Relaxed surfaces of HfTiC2 (P4/mmm)

Miller indices refer to the conventional cell with roughly a = 3.2 Å, c = 4.5 Å. A slab's termination, or an adsorbate's site, needn't be the most stable one. Unless it was free, the lattice is the bulk crystal's, which may come from another functional.

A (110) slab (8 C, 4 Hf and 4 Ti atoms), relaxed in RPBE:
16
Lattice="4.5249 0 0 0 4.5444 0 0 0 21.8166" pbc="T T F"
C 0 0 7.45
Hf 0 2.272 7.524
C 2.262 2.272 7.569
Ti 2.262 0 7.678
Hf 0 0 9.796
C 2.262 0 9.774
C 0 2.272 9.759
Ti 2.262 2.272 9.778
Ti 2.262 0 12.039
Hf 0 2.272 12.021
C 2.262 2.272 12.043
C 0 0 12.058
Ti 2.262 2.272 14.138
C 2.262 0 14.248
Hf 0 0 14.293
C 0 2.272 14.367

A (110) slab with H added as an adsorbate (16 C, 1 H, 8 Hf and 8 Ti atoms), relaxed in RPBE with the first 16 atoms held:
33
Lattice="4.5249 4.5444 0 -4.5249 4.5444 0 0 0 21.8166" pbc="T T F"
C 0 0 6.2
C 0 4.544 6.2
C -2.262 2.272 6.319
Hf 0 2.272 6.274
C 2.262 2.272 6.319
Hf 0 6.817 6.274
Ti -2.262 4.544 6.428
Ti 2.262 4.544 6.428
Hf 0 0 8.546
Ti -2.262 2.272 8.528
C 0 2.272 8.509
Ti 2.262 2.272 8.528
C -2.262 4.544 8.524
Hf 0 4.544 8.546
C 2.262 4.544 8.524
C 0 6.817 8.509
Hf 0 6.815 10.741
C 0 0.004 10.819
Hf 0 2.27 10.778
Ti -2.263 4.542 10.78
C 0 4.538 10.819
Ti 2.262 4.542 10.78
C -2.262 6.815 10.806
C 2.262 6.815 10.805
Ti -2.208 6.813 12.875
Ti 2.207 6.813 12.875
C -2.263 4.541 13.01
C 2.262 4.541 13.01
Hf 0 4.572 13.015
Hf 0 9.056 13.016
C -0.001 6.814 13.103
C -0.001 2.27 13.173
H 0.003 2.262 14.298

A (110) slab with OH added as an adsorbate (16 C, 1 H, 8 Hf, 1 O and 8 Ti atoms), relaxed in RPBE with the first 16 atoms held:
34
Lattice="4.5249 4.5444 0 -4.5249 4.5444 0 0 0 21.8166" pbc="T T F"
C 0 0 6.2
C 0 4.544 6.2
C -2.262 2.272 6.319
Hf 0 2.272 6.274
C 2.262 2.272 6.319
Hf 0 6.817 6.274
Ti -2.262 4.544 6.428
Ti 2.262 4.544 6.428
Hf 0 0 8.546
Ti -2.262 2.272 8.528
C 0 2.272 8.509
Ti 2.262 2.272 8.528
C -2.262 4.544 8.524
Hf 0 4.544 8.546
C 2.262 4.544 8.524
C 0 6.817 8.509
C 0 0.002 10.768
C -2.263 2.273 10.807
Hf 0 2.252 10.795
C 2.263 2.273 10.807
Ti -2.292 4.545 10.809
C 0 4.545 10.797
Ti 2.292 4.545 10.809
Hf 0 6.836 10.793
Ti -2.261 6.817 12.896
Ti 2.261 6.817 12.896
C -2.25 4.548 12.993
Hf 0 4.546 13.038
C 2.25 4.548 12.993
C 0.001 2.296 13.103
C 0 6.797 13.096
Hf 0 0.001 13.398
O -0.001 9.077 15.379
H -0.003 0.625 16.101

A (110) slab with OH added as an adsorbate (16 C, 1 H, 8 Hf, 1 O and 8 Ti atoms), relaxed in RPBE with the first 16 atoms held:
34
Lattice="4.5249 4.5444 0 -4.5249 4.5444 0 0 0 21.8166" pbc="T T F"
C 0 0 6.2
C 0 4.544 6.2
C -2.262 2.272 6.319
Hf 0 2.272 6.274
C 2.262 2.272 6.319
Hf 0 6.817 6.274
Ti -2.262 4.544 6.428
Ti 2.262 4.544 6.428
Hf 0 0 8.546
Ti -2.262 2.272 8.528
C 0 2.272 8.509
Ti 2.262 2.272 8.528
C -2.262 4.544 8.524
Hf 0 4.544 8.546
C 2.262 4.544 8.524
C 0 6.817 8.509
C 2.261 2.272 10.733
C 0 0 10.818
C -2.262 2.272 10.76
Hf 0.02 2.272 10.789
C 0 4.544 10.818
Ti 2.263 4.515 10.807
Ti -2.262 4.573 10.807
Hf -0.016 6.817 10.785
Ti -2.261 2.272 12.877
C -2.264 4.498 12.968
Hf -0.001 4.546 13.048
Hf 4.524 4.543 13.048
C 2.261 4.591 12.968
C -0.05 2.272 13.1
C 0.028 6.817 13.093
Ti -2.256 6.817 13.216
O 2.24 2.272 15.105
H 1.413 2.272 15.609

A (110) slab (16 C, 8 Hf and 8 Ti atoms), relaxed in RPBE with the first 16 atoms held:
32
Lattice="4.5249 4.5444 0 -4.5249 4.5444 0 0 0 21.8166" pbc="T T F"
C 0 0 6.2
C 0 4.544 6.2
C -2.262 2.272 6.319
Hf 0 2.272 6.274
C 2.262 2.272 6.319
Hf 0 6.817 6.274
Ti -2.262 4.544 6.428
Ti 2.262 4.544 6.428
Hf 0 0 8.546
Ti -2.262 2.272 8.528
C 0 2.272 8.509
Ti 2.262 2.272 8.528
C -2.262 4.544 8.524
Hf 0 4.544 8.546
C 2.262 4.544 8.524
C 0 6.817 8.509
C 0 0 10.808
C -2.262 2.272 10.793
Hf 0 2.272 10.769
C 2.262 2.272 10.793
Ti -2.262 4.544 10.786
C 0 4.544 10.808
Ti 2.263 4.544 10.787
Hf 0 6.817 10.769
Ti -2.262 2.272 12.886
Ti 2.263 2.272 12.886
Hf 0 0 13.04
C -2.262 4.544 12.998
Hf 0 4.544 13.04
C 2.263 4.545 12.998
C 0.001 2.272 13.113
C 0 6.817 13.113
